Relaxed structures from a DFT study of the Al-terminated θ-CuAl2(110) / 8.2 C atoms per nm² / Al2-terminated θ-CuAl2(110) junction

They can include metastable forms and reference structures, such as a clean host or a free molecule. Learned potentials proposed many of the starting structures, and made any amorphous part.

The stack (Al72C5Cu39), relaxed in r2SCAN under constraints:
116
Lattice="8.357 0 0 -4.0471 7.3117 0 0 0 39" pbc="T T F"
Al 3.536 1.273 6.5
Al -0.599 3.71 6.5
Al 3.624 6.147 6.5
Cu 1.425 0.054 7.27
Cu -0.642 1.273 7.27
Cu 5.647 2.492 7.27
Cu 3.58 3.71 7.27
Cu 1.512 4.929 7.27
Cu -0.555 6.147 7.27
Al 5.603 0.054 8.041
Al 1.469 2.492 8.041
Al -2.666 4.929 8.041
Al 0 0 9.392
Al 2.85 0.109 9.392
Al 4.222 2.437 9.392
Al -1.285 2.546 9.392
Al 0.088 4.874 9.392
Al 2.937 4.983 9.392
Al 5.603 0.054 10.744
Al 1.469 2.492 10.744
Al -2.666 4.929 10.744
Cu 1.436 0.062 11.494
Cu -0.647 1.267 11.496
Cu 5.637 2.484 11.516
Cu 3.579 3.7 11.523
Cu 1.517 4.922 11.507
Cu -0.54 6.171 11.498
Al -0.6 3.713 12.129
Al 3.62 6.142 12.144
Al 3.539 1.286 12.313
Al -1.948 6.077 13.546
Al 6.292 1.225 13.61
Al 0.813 1.36 13.559
Al 0.873 6.154 13.619
Al 2.213 3.693 13.694
Al 4.97 3.677 13.652
Al -0.448 3.656 14.734
Al 3.575 6.087 14.725
Al 3.486 1.361 15.031
Cu 1.42 0.077 15.605
Cu -0.601 1.278 15.656
Cu -0.498 6.138 15.742
Cu 5.701 2.523 15.901
Al -2.644 4.953 15.892
Cu 1.528 4.833 15.991
Al 5.659 0.063 16.103
Cu 3.565 3.676 16.128
Al 1.325 2.294 16.841
Cu -0.711 3.937 17.168
Al 3.845 6.454 17.385
Al -1.728 7.016 17.758
Cu 6.839 1.459 17.967
Al 4.426 1.812 17.998
Al 0.62 5.824 18.181
Al 2.559 3.894 18.532
Al 5.711 4.185 18.549
C 1.428 2.3 18.904
C -3.144 6.159 18.957
C 3.738 0.145 19.115
Al 0.332 0.749 19.458
C 4.237 3.28 19.527
Al -0.124 3.405 19.622
C 2 5.495 19.604
Al 5.718 0.158 19.877
Al 2.901 1.753 20.177
Al 3.893 5.271 20.306
Al -1.558 6.254 20.397
Cu 7.206 1.647 21.118
Al 5.077 2.964 21.419
Al 1.205 5.324 21.53
Cu -1.032 4.18 21.852
Al 1.011 0.557 22.069
Cu 5.2 0.548 22.35
Cu 5.273 5.351 22.416
Cu 0.998 3.005 22.457
Cu 3.213 6.648 22.463
Cu 3.119 1.766 22.574
Al 3.142 4.194 23.197
Al -0.859 6.529 23.186
Al 7.243 1.832 23.488
Al 0.369 4.239 24.537
Al 5.935 4.191 24.532
Al 1.779 6.583 24.542
Al 1.666 1.712 24.591
Al 4.568 1.827 24.564
Al 4.628 6.649 24.568
Al 3.15 4.22 25.912
Al -0.98 6.628 25.894
Al 7.296 1.77 26.081
Cu 5.178 0.551 26.669
Cu 3.111 1.77 26.669
Cu 1.043 2.989 26.669
Cu -1.024 4.207 26.669
Cu 5.266 5.426 26.669
Cu 3.198 6.644 26.669
Al 0.999 0.551 27.439
Al 5.222 2.989 27.439
Al 1.087 5.426 27.439
Al 3.753 0.497 28.791
Al 6.603 0.606 28.791
Al -0.382 2.934 28.791
Al 2.468 3.043 28.791
Al 3.841 5.372 28.791
Al -1.667 5.48 28.791
Al 0.999 0.551 30.142
Al 5.222 2.989 30.142
Al 1.087 5.426 30.142
Cu 5.178 0.551 30.913
Cu 3.111 1.77 30.913
Cu 1.043 2.989 30.913
Cu -1.024 4.207 30.913
Cu 5.266 5.426 30.913
Cu 3.198 6.644 30.913
Al 7.289 1.77 31.683
Al 3.154 4.207 31.683
Al -0.98 6.644 31.683

The stack (Al70C5Cu38), relaxed in r2SCAN under constraints:
113
Lattice="8.357 0 0 -4.0471 7.3117 0 0 0 39" pbc="T T F"
Al 3.536 1.273 6.5
Al -0.599 3.71 6.5
Al 3.624 6.147 6.5
Cu 1.425 0.054 7.27
Cu -0.642 1.273 7.27
Cu 5.647 2.492 7.27
Cu 3.58 3.71 7.27
Cu 1.512 4.929 7.27
Cu -0.555 6.147 7.27
Al 5.603 0.054 8.041
Al 1.469 2.492 8.041
Al -2.666 4.929 8.041
Al 0 0 9.392
Al 2.85 0.109 9.392
Al 4.222 2.437 9.392
Al -1.285 2.546 9.392
Al 0.088 4.874 9.392
Al 2.937 4.983 9.392
Al 5.603 0.054 10.744
Al 1.469 2.492 10.744
Al -2.666 4.929 10.744
Cu 1.408 0.043 11.508
Cu -0.65 1.263 11.507
Cu 5.647 2.495 11.511
Cu 3.587 3.728 11.515
Cu 1.523 4.935 11.506
Cu -0.563 6.141 11.515
Al 3.529 1.267 12.094
Al -0.592 3.709 12.149
Al 3.625 6.155 12.288
Al 6.301 1.213 13.627
Al 0.774 1.308 13.621
Al 2.129 3.662 13.606
Al 5.009 3.773 13.63
Al 0.825 6.181 13.629
Al -1.968 6.137 13.681
Al 3.546 1.241 14.687
Al -0.674 3.775 14.774
Al 3.677 6.135 14.953
Cu 3.552 3.692 15.715
Cu 1.462 4.935 15.702
Cu 1.476 0.088 15.832
Cu -0.616 1.302 15.756
Cu 5.643 2.497 15.762
Cu -0.574 6.131 16.136
Al 1.453 2.527 16.265
Al 1.668 7.291 16.378
Al 5.564 4.991 16.593
Cu 3.624 1.406 17.049
Cu -0.715 3.602 17.24
Al -0.062 0.148 17.972
Al 6.079 1.887 18.102
Al 3.655 3.818 18.152
Al 0.968 5.401 18.152
C 4.922 5.465 18.548
Al -1.672 6.861 18.508
C 2.278 7.202 18.513
C 1.182 1.035 19.376
C 4.6 2.407 19.367
Al 0.261 2.898 19.432
C 2.011 4.215 19.414
Al -2.311 4.203 19.623
Al 4.758 0.33 19.764
Al 3.25 5.871 19.781
Al 2.667 2.301 20.074
Al 1.022 0.166 21.246
Al 1.289 4.839 21.34
Al 5.187 2.435 21.476
Cu -0.942 3.662 21.687
Cu 5.341 4.918 22.019
Cu 1.19 7.293 22.114
Cu 3.15 1.212 22.242
Cu 1.121 2.507 22.224
Cu 3.328 6.184 22.157
Al -0.931 6.066 22.705
Al 7.341 1.3 22.813
Al 3.255 3.721 22.94
Al 6.049 3.667 24.146
Al 4.642 1.323 24.247
Al 0.463 3.759 24.234
Al 1.862 6.071 24.218
Al 4.711 6.125 24.233
Al 1.726 1.169 24.276
Al -0.915 6.095 25.523
Al 7.365 1.242 25.553
Al 3.229 3.667 25.613
Cu 5.252 0.011 26.328
Cu 3.185 1.23 26.328
Cu 1.117 2.448 26.328
Cu -0.95 3.667 26.328
Cu 5.34 4.886 26.328
Cu 3.272 6.104 26.328
Al 1.074 0.011 27.098
Al 5.296 2.448 27.098
Al 1.161 4.886 27.098
Al 6.677 0.065 28.449
Al -0.308 2.394 28.449
Al 2.542 2.503 28.449
Al 3.915 4.831 28.449
Al -1.593 4.94 28.449
Al -0.22 7.268 28.449
Al 1.074 0.011 29.801
Al 5.296 2.448 29.801
Al 1.161 4.886 29.801
Cu 5.252 0.011 30.571
Cu 3.185 1.23 30.571
Cu 1.117 2.448 30.571
Cu -0.95 3.667 30.571
Cu 5.34 4.886 30.571
Cu 3.272 6.104 30.571
Al 7.363 1.23 31.342
Al 3.228 3.667 31.342
Al -0.906 6.104 31.342

The stack (Al72C5Cu39), relaxed in r2SCAN under constraints:
116
Lattice="8.357 0 0 -4.0471 7.3117 0 0 0 39" pbc="T T F"
Al 3.536 1.273 6.5
Al -0.599 3.71 6.5
Al 3.624 6.147 6.5
Cu 1.425 0.054 7.27
Cu -0.642 1.273 7.27
Cu 5.647 2.492 7.27
Cu 3.58 3.71 7.27
Cu 1.512 4.929 7.27
Cu -0.555 6.147 7.27
Al 5.603 0.054 8.041
Al 1.469 2.492 8.041
Al -2.666 4.929 8.041
Al 0 0 9.392
Al 2.85 0.109 9.392
Al 4.222 2.437 9.392
Al -1.285 2.546 9.392
Al 0.088 4.874 9.392
Al 2.937 4.983 9.392
Al 5.603 0.054 10.744
Al 1.469 2.492 10.744
Al -2.666 4.929 10.744
Cu 1.436 0.065 11.5
Cu -0.648 1.281 11.504
Cu 5.636 2.485 11.547
Cu 3.582 3.702 11.488
Cu 1.51 4.938 11.491
Cu -0.567 6.144 11.527
Al 3.637 6.158 12.032
Al 3.517 1.274 12.216
Al -0.596 3.702 12.165
Al 2.101 3.613 13.561
Al 4.975 3.709 13.636
Al 0.829 6.204 13.603
Al 0.752 1.32 13.653
Al 6.353 1.322 13.687
Al -1.969 6.21 13.671
Al 3.591 6.067 14.579
Al -0.701 3.808 14.795
Al 3.554 1.302 14.868
Cu 3.518 3.72 15.634
Cu 1.452 4.859 15.642
Cu 5.607 4.957 15.77
Cu -0.531 6.212 15.839
Cu 1.709 7.306 15.768
Cu 1.431 0.195 15.976
Al -0.687 1.443 16.207
Cu 5.467 2.462 16.275
Al 1.617 2.617 16.708
Al 3.837 6.239 17.134
Cu -0.581 3.78 17.349
Al 3.722 0.837 17.567
Al 1.247 5.703 17.944
Al -1.843 5.774 17.853
Al 3.808 3.587 18.112
C 2.338 2.097 18.61
Al 6.033 1.857 18.709
C 3.123 5.396 18.751
C 4.937 0.102 18.943
Al 1.007 0.567 18.95
Al 0.841 3.281 19.409
C 4.965 3.196 19.834
C -2.119 6.168 19.801
Al 2.479 6.847 20.031
Al -1.529 4.162 20.127
Al 4.434 5.091 20.233
Al 3.179 2.347 20.428
Al -0.253 6.787 20.434
Cu -0.511 1.492 20.721
Al 5.548 2.28 21.695
Al 1.387 4.681 21.668
Al -2.716 7.084 21.68
Cu 1.38 2.244 22.281
Cu 3.449 0.988 22.398
Cu -0.723 3.465 22.398
Cu 3.524 5.896 22.375
Cu 1.467 7.103 22.391
Cu 5.566 4.679 22.593
Al 7.635 1.025 23.28
Al 3.459 3.448 23.263
Al -0.667 5.877 23.261
Al 2.043 1.017 24.517
Al 4.853 1.036 24.536
Al 0.732 3.502 24.496
Al 2.112 5.838 24.524
Al 6.24 3.361 24.576
Al 4.946 6.015 24.579
Al 3.477 3.448 25.928
Al -0.641 5.89 25.92
Al 7.624 1.017 25.951
Cu 3.442 1.014 26.646
Cu 1.375 2.233 26.646
Cu -0.693 3.452 26.646
Cu 5.597 4.67 26.646
Cu 3.53 5.889 26.646
Cu 1.462 7.107 26.646
Al 5.553 2.233 27.416
Al 1.418 4.67 27.416
Al -2.716 7.107 27.416
Al -0.05 2.179 28.768
Al 2.8 2.287 28.768
Al 4.172 4.616 28.768
Al -1.335 4.725 28.768
Al 0.037 7.053 28.768
Al 2.887 7.162 28.768
Al 5.553 2.233 30.119
Al 1.418 4.67 30.119
Al -2.716 7.107 30.119
Cu 3.442 1.014 30.889
Cu 1.375 2.233 30.889
Cu -0.693 3.452 30.889
Cu 5.597 4.67 30.889
Cu 3.53 5.889 30.889
Cu 1.462 7.107 30.889
Al 7.621 1.014 31.66
Al 3.486 3.452 31.66
Al -0.649 5.889 31.66

The stack (Al70C5Cu38), relaxed in r2SCAN under constraints:
113
Lattice="8.357 0 0 -4.0471 7.3117 0 0 0 39" pbc="T T F"
Al 3.536 1.273 6.5
Al -0.599 3.71 6.5
Al 3.624 6.147 6.5
Cu 1.425 0.054 7.27
Cu -0.642 1.273 7.27
Cu 5.647 2.492 7.27
Cu 3.58 3.71 7.27
Cu 1.512 4.929 7.27
Cu -0.555 6.147 7.27
Al 5.603 0.054 8.041
Al 1.469 2.492 8.041
Al -2.666 4.929 8.041
Al 0 0 9.392
Al 2.85 0.109 9.392
Al 4.222 2.437 9.392
Al -1.285 2.546 9.392
Al 0.088 4.874 9.392
Al 2.937 4.983 9.392
Al 5.603 0.054 10.744
Al 1.469 2.492 10.744
Al -2.666 4.929 10.744
Cu 1.425 0.046 11.485
Cu -0.631 1.259 11.495
Cu 5.63 2.479 11.505
Cu 3.582 3.715 11.491
Cu 1.529 4.932 11.49
Cu -0.557 6.155 11.503
Al -0.602 3.707 12.131
Al 3.502 1.276 12.261
Al 3.651 6.151 12.269
Al 6.377 1.273 13.56
Al 2.173 3.573 13.588
Al 5.042 3.794 13.577
Al -1.98 6.128 13.636
Al 0.804 6.08 13.565
Al 0.777 1.258 13.671
Al -0.509 3.622 14.763
Al 3.418 1.2 14.955
Al 3.627 6.159 14.973
Cu 5.611 0.026 15.473
Cu 3.625 3.671 15.648
Cu 1.493 4.807 15.691
Cu 1.419 0.065 15.868
Cu -0.535 6.089 15.867
Al 5.614 2.396 15.952
Cu -0.637 1.292 16.112
Al -2.654 4.96 16.198
Al 1.555 2.462 16.69
Cu -0.653 3.749 17.218
Al 1.352 6.292 17.666
Al 4.359 6.993 18.023
Al 2.78 0.311 18.116
Al 3.421 3.914 18.105
Al 6.184 2.005 18.628
C 2.234 2.343 18.58
C 4.712 0.48 18.792
C 2.94 5.745 18.755
Al -1.604 4.679 19.34
C -2.457 6.514 19.301
Al 0.555 2.896 19.479
C 5.01 3.48 19.488
Al 3.713 1.924 19.85
Al 2.002 6.995 20.031
Al 4.372 5.342 20.117
Cu -0.75 1.411 20.859
Al 1.542 0.168 21.099
Al 5.583 2.848 21.442
Cu -0.612 3.932 21.889
Al 1.51 5.12 21.923
Cu 1.396 2.601 22.061
Cu 3.506 1.488 22.232
Cu 3.664 6.439 22.229
Cu 5.632 0.345 22.321
Cu -2.664 5.172 22.334
Al 3.591 3.889 23.023
Al -0.635 6.416 22.961
Al -0.629 1.535 23.245
Al 2.124 1.478 24.335
Al -2.009 3.884 24.343
Al 0.766 3.923 24.296
Al 4.939 1.553 24.373
Al 2.209 6.291 24.375
Al -3.306 6.436 24.394
Al 3.587 3.908 25.706
Al -0.569 6.343 25.679
Al -0.632 1.472 25.866
Cu 5.605 0.254 26.462
Cu 3.538 1.472 26.462
Cu 1.471 2.691 26.462
Cu -0.597 3.91 26.462
Cu -2.664 5.128 26.462
Cu 3.626 6.347 26.462
Al 1.427 0.254 27.232
Al 5.649 2.691 27.232
Al 1.515 5.128 27.232
Al 4.181 0.199 28.583
Al 7.03 0.308 28.583
Al 0.046 2.637 28.583
Al 2.896 2.745 28.583
Al 4.268 5.074 28.583
Al -1.239 5.183 28.583
Al 1.427 0.254 29.935
Al 5.649 2.691 29.935
Al 1.515 5.128 29.935
Cu 5.605 0.254 30.705
Cu 3.538 1.472 30.705
Cu 1.471 2.691 30.705
Cu -0.597 3.91 30.705
Cu -2.664 5.128 30.705
Cu 3.626 6.347 30.705
Al -0.64 1.472 31.476
Al 3.582 3.91 31.476
Al -0.553 6.347 31.476

One of the parted halves (Al40C5Cu20), relaxed in r2SCAN with the first 27 atoms held:
65
Lattice="8.357 0 0 -4.0471 7.3117 0 0 0 39" pbc="T T F"
Cu 4.21 0.897 26.324
Cu 2.142 2.116 26.324
Cu 0.075 3.334 26.324
Cu -1.992 4.553 26.324
Cu 4.297 5.772 26.324
Cu 2.23 6.99 26.324
Al 6.321 2.116 27.095
Al 2.186 4.553 27.095
Al -1.949 6.99 27.095
Al 0.717 2.061 28.446
Al 3.567 2.17 28.446
Al 4.94 4.499 28.446
Al -0.567 4.607 28.446
Al 0.805 6.936 28.446
Al 3.655 7.045 28.446
Al 6.321 2.116 29.798
Al 2.186 4.553 29.798
Al -1.949 6.99 29.798
Cu 4.21 0.897 30.568
Cu 2.142 2.116 30.568
Cu 0.075 3.334 30.568
Cu -1.992 4.553 30.568
Cu 4.297 5.772 30.568
Cu 2.23 6.99 30.568
Al 0.031 0.897 31.338
Al 4.254 3.334 31.338
Al 0.119 5.772 31.338
Al -0.37 1.716 17.744
Al 5.448 2.786 17.847
C 1.538 2.251 17.963
C 4.318 4.424 17.968
Al 4.626 6.369 17.956
Al 2.432 3.989 18.069
Al 2.739 0.744 18.245
C 4.597 1.133 18.495
C -1.973 6.38 19.053
Al 1.862 7.138 19.113
C 1.434 5.227 19.206
Al -0.484 5.114 19.4
Al 1 2.515 19.842
Al 5.22 4.747 19.779
Cu -1.429 2.922 19.903
Al 4.307 2.043 20.219
Cu 7.841 0.603 20.522
Al 2.16 4.759 21.043
Al -2.003 7.041 21.022
Cu 2.258 2.183 21.88
Al 6.308 2.022 22.013
Cu 0.114 3.311 22.038
Cu -1.962 4.566 22.013
Cu 4.298 5.789 21.956
Cu 2.206 6.928 22.219
Cu 4.144 0.791 22.266
Al 0.104 5.716 22.823
Al 4.158 3.461 22.893
Al 0.205 0.812 22.95
Al -1.308 3.339 24.23
Al 1.495 3.339 24.17
Al 2.881 5.671 24.232
Al -2.668 5.786 24.168
Al 2.745 0.832 24.259
Al 5.622 0.945 24.314
Al 0.049 0.892 25.612
Al 4.234 3.347 25.582
Al 0.118 5.758 25.564

One of the parted halves (Al30Cu19), relaxed in r2SCAN with the first 21 atoms held:
49
Lattice="8.357 0 0 -4.0471 7.3117 0 0 0 39" pbc="T T F"
Al 3.536 1.273 6.5
Al -0.599 3.71 6.5
Al 3.624 6.147 6.5
Cu 1.425 0.054 7.27
Cu -0.642 1.273 7.27
Cu 5.647 2.492 7.27
Cu 3.58 3.71 7.27
Cu 1.512 4.929 7.27
Cu -0.555 6.147 7.27
Al 5.603 0.054 8.041
Al 1.469 2.492 8.041
Al -2.666 4.929 8.041
Al 0 0 9.392
Al 2.85 0.109 9.392
Al 4.222 2.437 9.392
Al -1.285 2.546 9.392
Al 0.088 4.874 9.392
Al 2.937 4.983 9.392
Al 5.603 0.054 10.744
Al 1.469 2.492 10.744
Al -2.666 4.929 10.744
Cu 1.425 0.054 11.498
Cu -0.652 1.246 11.494
Cu 5.628 2.471 11.494
Cu 3.58 3.71 11.498
Cu 1.531 4.95 11.494
Cu -0.546 6.174 11.494
Al -0.599 3.71 12.043
Al 3.525 1.279 12.309
Al 3.634 6.141 12.309
Al 6.296 1.229 13.611
Al 0.761 1.302 13.598
Al 2.166 3.686 13.598
Al 4.992 3.734 13.598
Al -1.96 6.118 13.598
Al 0.863 6.191 13.612
Al -0.599 3.71 14.597
Al 3.621 6.149 15.05
Al 3.538 1.272 15.05
Cu 1.424 0.054 15.698
Cu 3.579 3.71 15.698
Cu -0.637 1.314 15.754
Cu 5.68 2.516 15.754
Cu 1.479 4.904 15.754
Cu -0.561 6.106 15.754
Al 5.603 0.054 16.183
Al 1.467 2.492 16.242
Al -2.665 4.928 16.242
Cu -0.6 3.71 16.888

One of the parted halves (Al40C5Cu19), relaxed in r2SCAN with the first 27 atoms held:
64
Lattice="8.357 0 0 -4.0471 7.3117 0 0 0 39" pbc="T T F"
Cu 4.21 0.897 26.324
Cu 2.142 2.116 26.324
Cu 0.075 3.334 26.324
Cu -1.992 4.553 26.324
Cu 4.297 5.772 26.324
Cu 2.23 6.99 26.324
Al 6.321 2.116 27.095
Al 2.186 4.553 27.095
Al -1.949 6.99 27.095
Al 0.717 2.061 28.446
Al 3.567 2.17 28.446
Al 4.94 4.499 28.446
Al -0.567 4.607 28.446
Al 0.805 6.936 28.446
Al 3.655 7.045 28.446
Al 6.321 2.116 29.798
Al 2.186 4.553 29.798
Al -1.949 6.99 29.798
Cu 4.21 0.897 30.568
Cu 2.142 2.116 30.568
Cu 0.075 3.334 30.568
Cu -1.992 4.553 30.568
Cu 4.297 5.772 30.568
Cu 2.23 6.99 30.568
Al 0.031 0.897 31.338
Al 4.254 3.334 31.338
Al 0.119 5.772 31.338
Al 2.514 6.499 17.687
Al 0.115 1.153 17.848
C 1.946 1.919 18.034
Al 2.83 3.73 18.001
Al 3.162 0.407 18.18
C 5.097 0.368 18.235
Al 5.77 2.157 18.533
C 4.667 3.754 18.712
Al 5.158 5.615 19.165
C -0.802 2.279 19.397
C -1.261 6.122 19.38
Al 1.215 2.32 19.854
Al 0.697 6.719 19.947
Al -0.718 4.28 19.984
Cu 8.046 0.239 20.282
Al 4.213 3.343 20.595
Al 1.95 4.633 21.21
Al -1.917 6.943 21.202
Al 6.53 2.051 21.311
Cu 4.228 5.653 21.911
Cu 4.264 1.03 21.962
Cu 2.184 6.968 22.035
Cu 2.19 2.163 22.054
Cu -2.069 4.442 22.143
Cu 0.084 3.386 22.263
Al 0.07 0.828 22.852
Al 0.031 5.854 22.884
Al 4.243 3.335 23.202
Al 2.791 0.856 24.177
Al 5.609 0.893 24.188
Al -2.656 5.827 24.164
Al 2.882 5.759 24.175
Al -1.376 3.247 24.274
Al 1.531 3.42 24.25
Al 0.022 0.89 25.552
Al 0.123 5.776 25.562
Al 4.25 3.338 25.788

One of the parted halves (Al40C5Cu19), relaxed in r2SCAN with the first 21 atoms held:
64
Lattice="8.357 0 0 -4.0471 7.3117 0 0 0 39" pbc="T T F"
Al 3.536 1.273 6.5
Al -0.599 3.71 6.5
Al 3.624 6.147 6.5
Cu 1.425 0.054 7.27
Cu -0.642 1.273 7.27
Cu 5.647 2.492 7.27
Cu 3.58 3.71 7.27
Cu 1.512 4.929 7.27
Cu -0.555 6.147 7.27
Al 5.603 0.054 8.041
Al 1.469 2.492 8.041
Al -2.666 4.929 8.041
Al 0 0 9.392
Al 2.85 0.109 9.392
Al 4.222 2.437 9.392
Al -1.285 2.546 9.392
Al 0.088 4.874 9.392
Al 2.937 4.983 9.392
Al 5.603 0.054 10.744
Al 1.469 2.492 10.744
Al -2.666 4.929 10.744
Cu 1.417 0.051 11.497
Cu -0.651 1.257 11.523
Cu 5.64 2.472 11.504
Cu 3.584 3.713 11.498
Cu 1.524 4.949 11.507
Cu -0.547 6.169 11.497
Al -0.601 3.719 12.11
Al 3.539 1.267 12.256
Al 3.612 6.148 12.313
Al 0.778 1.283 13.607
Al 2.15 3.675 13.579
Al 5.016 3.751 13.606
Al -1.945 6.099 13.597
Al 6.301 1.239 13.676
Al 0.89 6.182 13.654
Al -0.666 3.716 14.718
Al 3.619 1.251 14.884
Al 3.631 6.162 15.041
Cu 3.614 3.725 15.659
Cu -2.626 7.295 15.692
Cu -0.618 1.308 15.849
Cu 1.561 4.916 15.844
Cu -0.55 6.041 15.804
Cu 5.675 2.536 15.879
Al 1.531 2.474 16.062
Al 5.597 0.106 16.378
Al 5.578 4.924 16.722
Cu -0.492 3.654 17.125
Al 2.848 0.418 17.548
Al 2.866 4.301 18.193
Al 0.54 5.68 18.205
Al 4.818 2.664 18.437
Al 0.751 2.126 18.596
C 2.755 2.226 18.596
C 4.852 4.697 18.66
Al 6.434 0.18 18.978
Al -3.126 6.524 19.268
C -1.097 6.509 19.281
Al -1.533 4.487 19.357
C -0.146 0.741 19.638
Al 3.55 0.935 19.971
C 5.357 1.482 19.97
Al 7.072 2.141 20.506

One of the parted halves (Al30Cu19), relaxed in r2SCAN with the first 27 atoms held:
49
Lattice="8.357 0 0 -4.0471 7.3117 0 0 0 39" pbc="T T F"
Cu 4.21 0.897 26.324
Cu 2.142 2.116 26.324
Cu 0.075 3.334 26.324
Cu -1.992 4.553 26.324
Cu 4.297 5.772 26.324
Cu 2.23 6.99 26.324
Al 6.321 2.116 27.095
Al 2.186 4.553 27.095
Al -1.949 6.99 27.095
Al 0.717 2.061 28.446
Al 3.567 2.17 28.446
Al 4.94 4.499 28.446
Al -0.567 4.607 28.446
Al 0.805 6.936 28.446
Al 3.655 7.045 28.446
Al 6.321 2.116 29.798
Al 2.186 4.553 29.798
Al -1.949 6.99 29.798
Cu 4.21 0.897 30.568
Cu 2.142 2.116 30.568
Cu 0.075 3.334 30.568
Cu -1.992 4.553 30.568
Cu 4.297 5.772 30.568
Cu 2.23 6.99 30.568
Al 0.031 0.897 31.338
Al 4.254 3.334 31.338
Al 0.119 5.772 31.338
Cu 0.029 0.893 20.932
Al 6.32 2.114 21.582
Al 2.184 4.551 21.643
Al -1.951 6.989 21.582
Cu 4.208 0.896 22.125
Cu 2.108 2.09 22.071
Cu 0.068 3.293 22.071
Cu -1.994 4.551 22.125
Cu 4.301 5.81 22.071
Cu 2.26 7.012 22.071
Al 4.25 3.334 22.782
Al 0.118 5.77 22.782
Al 0.03 0.898 23.222
Al 2.798 0.87 24.224
Al 5.62 0.923 24.223
Al -1.333 3.305 24.224
Al 1.492 3.377 24.215
Al 2.878 5.728 24.216
Al -2.654 5.8 24.223
Al 4.256 3.332 25.532
Al 0.116 5.773 25.532
Al 0.031 0.897 25.773

One of the parted halves (Al40C5Cu20), relaxed in r2SCAN with the first 21 atoms held:
65
Lattice="8.357 0 0 -4.0471 7.3117 0 0 0 39" pbc="T T F"
Al 3.536 1.273 6.5
Al -0.599 3.71 6.5
Al 3.624 6.147 6.5
Cu 1.425 0.054 7.27
Cu -0.642 1.273 7.27
Cu 5.647 2.492 7.27
Cu 3.58 3.71 7.27
Cu 1.512 4.929 7.27
Cu -0.555 6.147 7.27
Al 5.603 0.054 8.041
Al 1.469 2.492 8.041
Al -2.666 4.929 8.041
Al 0 0 9.392
Al 2.85 0.109 9.392
Al 4.222 2.437 9.392
Al -1.285 2.546 9.392
Al 0.088 4.874 9.392
Al 2.937 4.983 9.392
Al 5.603 0.054 10.744
Al 1.469 2.492 10.744
Al -2.666 4.929 10.744
Cu 1.429 0.056 11.502
Cu -0.639 1.277 11.502
Cu 5.648 2.487 11.494
Cu 3.583 3.711 11.529
Cu 1.506 4.932 11.498
Cu -0.563 6.141 11.512
Al 3.628 6.158 12.225
Al 3.538 1.261 12.258
Al -0.6 3.709 12.259
Al 6.277 1.2 13.602
Al 0.76 1.265 13.626
Al 2.071 3.629 13.567
Al 5.07 3.778 13.598
Al -1.958 6.135 13.646
Al 0.853 6.193 13.622
Al 3.51 1.25 14.941
Al 3.605 6.158 14.883
Al -0.599 3.676 15.006
Cu 3.539 3.669 15.562
Cu -0.647 1.218 15.716
Cu 5.593 2.441 15.698
Cu 1.57 4.936 15.692
Cu 1.411 0.061 15.83
Cu -0.558 6.166 15.814
Al 5.581 4.915 16.458
Al 5.574 0.096 16.706
Al 1.539 2.457 16.763
Cu -1.073 2.81 17.471
Al 0.233 4.861 17.676
Al 3.986 6.84 17.744
Al 2.887 0.276 17.847
Al 4.829 2.859 18.109
C 4.453 4.95 18.218
C 2.955 2.243 18.417
Al 2.678 4.228 18.645
C 6.446 2.996 19.397
Al -2.34 4.978 19.397
C 0.997 4.71 19.5
Al 6.437 0.982 19.635
C -1.575 6.784 19.712
Al 0.06 2.969 19.787
Cu 0.418 0.346 19.925
Al 0.433 6.515 19.944
Al 2.425 1.455 20.143

One of the parted halves (Al30Cu18), relaxed in r2SCAN with the first 27 atoms held:
48
Lattice="8.357 0 0 -4.0471 7.3117 0 0 0 39" pbc="T T F"
Cu 4.21 0.897 26.324
Cu 2.142 2.116 26.324
Cu 0.075 3.334 26.324
Cu -1.992 4.553 26.324
Cu 4.297 5.772 26.324
Cu 2.23 6.99 26.324
Al 6.321 2.116 27.095
Al 2.186 4.553 27.095
Al -1.949 6.99 27.095
Al 0.717 2.061 28.446
Al 3.567 2.17 28.446
Al 4.94 4.499 28.446
Al -0.567 4.607 28.446
Al 0.805 6.936 28.446
Al 3.655 7.045 28.446
Al 6.321 2.116 29.798
Al 2.186 4.553 29.798
Al -1.949 6.99 29.798
Cu 4.21 0.897 30.568
Cu 2.142 2.116 30.568
Cu 0.075 3.334 30.568
Cu -1.992 4.553 30.568
Cu 4.297 5.772 30.568
Cu 2.23 6.99 30.568
Al 0.031 0.897 31.338
Al 4.254 3.334 31.338
Al 0.119 5.772 31.338
Al 6.321 2.116 21.641
Al 2.186 4.553 21.642
Al -1.948 6.99 21.641
Cu 4.21 0.897 22.127
Cu 2.143 2.116 22.127
Cu 0.075 3.334 22.127
Cu -1.992 4.553 22.127
Cu 4.297 5.772 22.127
Cu 2.23 6.99 22.127
Al 0.031 0.897 22.822
Al 4.254 3.335 22.822
Al 0.119 5.772 22.822
Al 2.796 0.861 24.237
Al 5.624 0.934 24.237
Al -1.339 3.299 24.237
Al 1.489 3.371 24.237
Al 2.884 5.736 24.237
Al -2.646 5.808 24.237
Al 0.031 0.897 25.565
Al 4.253 3.334 25.565
Al 0.119 5.771 25.565
